Relaxed surfaces of BaZn2Sb2 (Pnma)

Miller indices refer to the conventional cell with roughly a = 10.6 Å, b = 4.5 Å, c = 11.7 Å. A slab's termination, or an adsorbate's site, needn't be the most stable one. Unless it was free, the lattice is the bulk crystal's, which may come from another functional.

A (101) slab (8 Ba, 16 Sb and 16 Zn atoms), relaxed in r2SCAN:
40
Lattice="4.5213 0 0 0 15.7475 0 0 0 32.5713" pbc="T T F"
Sb 3.391 13.774 9.163
Zn 1.13 15.086 9.281
Ba 1.13 7.625 9.458
Sb 3.391 5.109 9.683
Zn 1.13 3.88 10.106
Sb 1.13 1.441 11.058
Zn 3.391 15.616 11.144
Sb 3.391 9.476 11.236
Ba 1.13 12.45 11.721
Zn 3.391 6.755 11.95
Zn 1.13 9.058 12.762
Ba 3.391 3.413 13.068
Sb 1.13 6.337 13.402
Zn 1.13 0.258 13.576
Sb 3.391 14.541 13.796
Sb 1.13 10.747 14.811
Zn 3.391 12.148 14.94
Sb 1.13 2.16 15.46
Zn 1.13 4.956 15.701
Ba 3.391 8.237 15.721
Ba 1.13 14.683 16.85
Zn 3.391 2.217 16.871
Sb 3.391 5.013 17.111
Zn 1.13 10.772 17.631
Sb 3.391 12.174 17.76
Sb 1.13 8.379 18.775
Zn 3.391 6.915 18.995
Sb 3.391 0.836 19.169
Ba 1.13 3.759 19.503
Zn 3.391 13.863 19.809
Zn 1.13 0.418 20.621
Ba 3.391 10.47 20.85
Sb 1.13 13.444 21.335
Zn 1.13 7.304 21.428
Sb 3.391 5.732 21.513
Zn 3.391 3.293 22.465
Sb 1.13 2.063 22.888
Ba 3.391 15.295 23.114
Zn 3.391 7.834 23.29
Sb 1.13 9.146 23.408

A (001) slab (4 Ba, 8 Sb and 8 Zn atoms), relaxed in r2SCAN:
20
Lattice="4.5213 0 0 0 10.6279 0 0 0 26.5381" pbc="T T F"
Sb 1.13 3.703 7.798
Zn 1.13 1.161 8.409
Zn 3.391 4.203 8.957
Sb 3.391 10.551 9.136
Ba 1.13 7.843 9.564
Sb 3.391 5.541 11.344
Ba 1.13 2.652 11.38
Zn 3.391 10.117 11.77
Zn 1.13 6.326 12.688
Sb 1.13 9.054 12.79
Sb 3.391 1.574 13.748
Zn 3.391 4.302 13.85
Zn 1.13 0.511 14.769
Sb 1.13 5.087 15.194
Ba 3.391 7.976 15.158
Ba 3.391 2.785 16.974
Sb 1.13 0.077 17.402
Zn 1.13 6.424 17.581
Zn 3.391 9.467 18.129
Sb 3.391 6.925 18.74

A (102) slab (12 Ba, 24 Sb and 24 Zn atoms), relaxed in r2SCAN:
60
Lattice="4.5213 0 0 0 24.2248 0 0 0 32.1935" pbc="T T F"
Ba 1.13 21.055 8.441
Ba 1.13 2.042 9.143
Sb 3.391 18.764 9.393
Sb 3.391 23.455 9.402
Zn 1.13 5.86 9.737
Sb 3.391 4.546 9.812
Zn 1.13 17.719 10.204
Zn 1.13 10.923 10.272
Sb 1.13 8.316 10.528
Zn 3.391 21.041 11.015
Sb 3.391 11.833 11.088
Zn 1.13 23.533 11.066
Zn 3.391 14.352 11.725
Zn 3.391 8.831 11.838
Sb 1.13 15.679 11.814
Zn 3.391 3.033 12.041
Sb 1.13 1.611 12.426
Sb 1.13 21.202 12.486
Ba 3.391 18.215 13.114
Ba 1.13 6.076 13.223
Ba 1.13 11.62 13.942
Ba 3.391 23.834 14.176
Zn 1.13 15.495 14.532
Sb 3.391 8.57 14.558
Sb 3.391 3.915 14.718
Zn 1.13 2.526 15.093
Zn 1.13 20.637 15.123
Sb 3.391 14.17 15.185
Sb 1.13 17.921 15.774
Zn 3.391 6.223 16.122
Zn 1.13 8.676 16.071
Sb 3.391 21.203 16.42
Sb 1.13 0.729 17.009
Zn 3.391 12.374 17.101
Zn 3.391 18.487 17.07
Sb 1.13 10.985 17.476
Sb 1.13 6.329 17.635
Zn 3.391 23.629 17.662
Ba 1.13 15.29 18.018
Ba 3.391 3.28 18.251
Ba 3.391 8.824 18.97
Ba 1.13 20.909 19.079
Sb 3.391 17.923 19.708
Sb 3.391 13.288 19.768
Zn 1.13 11.866 20.152
Zn 1.13 6.068 20.356
Sb 3.391 23.445 20.379
Zn 1.13 0.548 20.469
Sb 1.13 3.066 21.106
Zn 3.391 15.591 21.127
Zn 1.13 18.084 21.178
Sb 3.391 6.583 21.666
Zn 3.391 3.977 21.921
Zn 3.391 21.405 21.99
Sb 1.13 10.354 22.382
Zn 3.391 9.04 22.457
Sb 1.13 15.67 22.791
Sb 1.13 20.36 22.801
Ba 3.391 12.857 23.051
Ba 3.391 18.069 23.753

A (201) slab (12 Ba, 24 Sb and 24 Zn atoms), relaxed in r2SCAN with the first 26 atoms held:
60
Lattice="4.5213 0 0 0 25.5553 0 0 0 30.0375" pbc="T T F"
Sb 1.13 1.278 12.214
Zn 1.13 4.039 12.378
Ba 1.13 7.576 12.472
Zn 1.13 14.807 12.733
Sb 1.13 22.285 12.818
Zn 3.391 10.656 12.877
Sb 1.13 12.161 13.08
Ba 1.13 18.805 13.181
Sb 3.391 16.11 13.287
Zn 1.13 24.839 13.988
Zn 3.391 21.851 14.166
Sb 1.13 5.025 14.867
Ba 3.391 2.331 14.973
Sb 3.391 8.975 15.074
Zn 1.13 10.479 15.277
Sb 3.391 24.406 15.336
Zn 3.391 6.328 15.421
Ba 3.391 13.56 15.682
Zn 3.391 17.096 15.776
Sb 3.391 19.857 15.94
Sb 1.13 16.266 17.046
Zn 1.13 19.027 17.211
Ba 1.13 22.563 17.305
Zn 1.13 4.239 17.565
Zn 3.391 0.089 17.71
Sb 1.13 11.717 17.651
Sb 1.13 6.981 7.509
Sb 1.13 22.741 8.208
Sb 3.391 1.144 8.318
Zn 1.13 25.362 8.28
Ba 1.13 3.751 8.63
Zn 3.391 21.434 8.559
Zn 3.391 6.656 8.923
Zn 1.13 8.846 9.249
Sb 1.13 15.527 9.976
Zn 3.391 16.847 10.289
Sb 3.391 19.489 10.315
Sb 3.391 9.545 10.43
Ba 3.391 13.091 10.42
Zn 1.13 20.987 10.436
Zn 3.391 2.071 10.874
Ba 3.391 24.144 10.938
Sb 3.391 4.908 11.13
Ba 1.13 8.169 17.866
Sb 1.13 1.615 18.047
Sb 3.391 5.535 18.125
Zn 1.13 14.327 18.923
Zn 3.391 11.456 18.998
Ba 3.391 17.35 19.495
Zn 1.13 25.162 19.777
Sb 1.13 19.97 19.856
Zn 3.391 21.274 19.983
Sb 3.391 23.943 20.082
Ba 3.391 3.062 20.417
Sb 3.391 13.988 20.407
Zn 3.391 6.326 20.721
Sb 3.391 9.26 20.831
Zn 1.13 7.969 21.501
Ba 1.13 11.762 21.549
Sb 1.13 5.462 22.018

A (010) slab (12 Ba, 24 Sb and 24 Zn atoms), relaxed in r2SCAN:
60
Lattice="10.6279 0 0 0 11.6203 0 0 0 27.1032" pbc="T T F"
Sb 1.3 6.352 7.692
Sb 6.614 11.078 7.692
Sb 0.301 1.687 7.864
Sb 5.614 4.123 7.864
Ba 7.974 7.851 8.044
Ba 2.66 9.58 8.044
Zn 3.862 6.027 8.1
Zn 9.176 11.403 8.1
Zn 5.085 1.585 8.193
Zn 10.399 4.225 8.193
Sb 5.013 7.66 10.018
Sb 10.327 9.77 10.018
Zn 0.524 7.176 10.106
Zn 5.838 10.254 10.106
Sb 3.688 0.433 10.183
Zn 0.954 0.632 10.225
Ba 7.928 2.138 10.163
Ba 2.614 3.672 10.163
Zn 6.268 5.178 10.225
Sb 9.002 5.377 10.183
Zn 4.266 6.372 12.326
Zn 9.58 11.059 12.326
Zn 4.772 1.369 12.446
Zn 10.086 4.441 12.446
Sb 1.588 6.26 12.377
Ba 8.025 7.861 12.446
Ba 2.711 9.569 12.446
Sb 6.902 11.171 12.377
Sb 0.228 1.873 12.525
Sb 5.542 3.937 12.525
Sb 5.085 7.684 14.578
Sb 10.399 9.747 14.578
Sb 3.726 0.449 14.726
Ba 7.917 2.051 14.658
Ba 2.603 3.759 14.658
Sb 9.04 5.361 14.726
Zn 0.542 7.179 14.657
Zn 5.856 10.251 14.657
Zn 1.048 0.562 14.777
Zn 6.362 5.249 14.777
Sb 1.626 6.243 16.92
Zn 4.36 6.442 16.878
Ba 8.013 7.948 16.94
Ba 2.7 9.483 16.94
Zn 9.674 10.988 16.878
Sb 6.94 11.187 16.92
Zn 4.79 1.366 16.998
Zn 10.104 4.444 16.998
Sb 0.301 1.85 17.085
Sb 5.615 3.96 17.085
Zn 0.229 7.395 18.91
Zn 5.543 10.035 18.91
Zn 1.452 0.217 19.003
Zn 6.766 5.593 19.003
Ba 7.968 2.04 19.059
Ba 2.654 3.77 19.059
Sb 5.013 7.498 19.239
Sb 10.327 9.933 19.239
Sb 4.014 0.542 19.411
Sb 9.328 5.268 19.411

A (012) slab (12 Ba, 24 Sb and 24 Zn atoms), relaxed in r2SCAN:
60
Lattice="10.6279 0 0 0 14.724 0 0 0 27.5505" pbc="T T F"
Sb 9.078 8.981 7.897
Ba 7.898 12.199 8.238
Zn 6.57 8.806 8.683
Sb 5.518 6.42 9.057
Zn 0.112 10.287 9.492
Sb 5.078 10.862 9.516
Zn 9.993 7.35 9.661
Sb 6.805 0.353 9.792
Ba 7.787 3.729 9.89
Zn 9.361 0.31 10.308
Sb 1.718 8.396 10.344
Zn 4.45 8.43 10.528
Ba 2.694 5.158 10.744
Sb 10.369 12.583 10.771
Zn 5.849 12.855 11.114
Sb 0.306 2.241 11.154
Zn 5.117 1.624 11.376
Zn 6.357 6.31 11.598
Ba 7.909 9.64 11.709
Sb 9.042 6.26 11.818
Sb 3.734 14.32 12.183
Zn 1.067 14.561 12.174
Ba 2.745 11.031 12.296
Sb 5.621 3.829 12.681
Zn 0.606 7.786 12.724
Zn 10.082 4.034 12.939
Sb 5.067 8.125 13.224
Zn 9.558 12.197 13.36
Ba 7.979 0.927 13.459
Sb 6.885 12.334 13.573
Sb 1.571 5.587 13.978
Ba 2.665 2.27 14.092
Zn 4.245 5.724 14.191
Sb 10.381 9.796 14.327
Zn 4.768 13.887 14.612
Zn 5.92 10.135 14.827
Sb 0.307 14.092 14.87
Ba 8.059 6.89 15.254
Zn 6.381 3.36 15.377
Sb 9.048 3.601 15.368
Sb 3.728 11.661 15.732
Ba 2.595 8.282 15.841
Zn 1.043 11.611 15.952
Zn 10.431 1.573 16.175
Sb 5.62 0.956 16.396
Zn 0.535 5.067 16.437
Sb 5.055 5.338 16.78
Ba 8.008 12.763 16.806
Zn 9.764 9.491 17.023
Zn 4.047 2.887 17.243
Sb 7.032 9.525 17.206
Ba 2.473 14.192 17.661
Sb 1.491 2.844 17.759
Zn 4.68 10.571 17.89
Sb 10.392 7.059 18.035
Zn 5.426 7.634 18.059
Sb 0.204 11.501 18.494
Zn 1.256 9.115 18.868
Ba 2.584 5.722 19.313
Sb 3.764 8.94 19.654

A (011) slab (12 Ba, 24 Sb and 24 Zn atoms), relaxed in r2SCAN:
60
Lattice="10.6279 0 0 0 12.4688 0 0 0 29.0582" pbc="T T F"
Ba 7.993 4.724 8.318
Ba 7.949 10.959 8.318
Sb 6.767 1.581 8.902
Sb 9.175 7.815 8.902
Zn 9.309 1.701 9.539
Zn 6.633 7.935 9.539
Sb 0.257 3.749 9.856
Sb 5.057 9.983 9.856
Zn 5.126 3.264 10.09
Zn 0.187 9.499 10.09
Sb 5.592 5.754 10.673
Sb 10.35 11.989 10.673
Zn 10.111 6.113 10.873
Zn 5.831 12.348 10.873
Sb 3.728 1.592 11.473
Zn 1.049 1.804 11.528
Sb 1.586 7.826 11.473
Zn 4.265 8.038 11.528
Ba 7.952 3.161 12.349
Ba 7.989 9.395 12.349
Ba 2.625 4.735 12.571
Ba 2.689 10.969 12.571
Zn 6.389 6.128 13.303
Zn 9.552 12.362 13.303
Sb 6.885 0.025 13.365
Sb 9.057 6.26 13.365
Zn 4.753 1.735 13.941
Zn 0.561 7.969 13.941
Sb 0.26 2.13 14.14
Sb 5.054 8.365 14.14
Sb 5.574 4.104 14.918
Sb 10.368 10.338 14.918
Zn 10.067 4.5 15.117
Zn 5.875 10.734 15.117
Sb 1.571 6.209 15.693
Sb 3.743 12.443 15.693
Zn 1.075 0.107 15.756
Zn 4.238 6.341 15.756
Ba 7.939 1.5 16.487
Ba 8.003 7.734 16.487
Ba 2.638 3.074 16.709
Ba 2.675 9.308 16.709
Zn 6.363 4.431 17.531
Zn 9.579 10.665 17.531
Sb 9.042 4.643 17.585
Sb 6.9 10.877 17.585
Zn 4.797 0.121 18.185
Zn 0.517 6.355 18.185
Sb 0.278 0.48 18.386
Sb 5.036 6.715 18.386
Zn 10.44 2.97 18.968
Zn 5.501 9.204 18.968
Sb 5.571 2.486 19.202
Sb 10.371 8.72 19.202
Zn 3.995 4.533 19.519
Zn 1.319 10.768 19.519
Sb 1.453 4.654 20.157
Sb 3.861 10.888 20.157
Ba 2.679 1.51 20.74
Ba 2.635 7.745 20.74
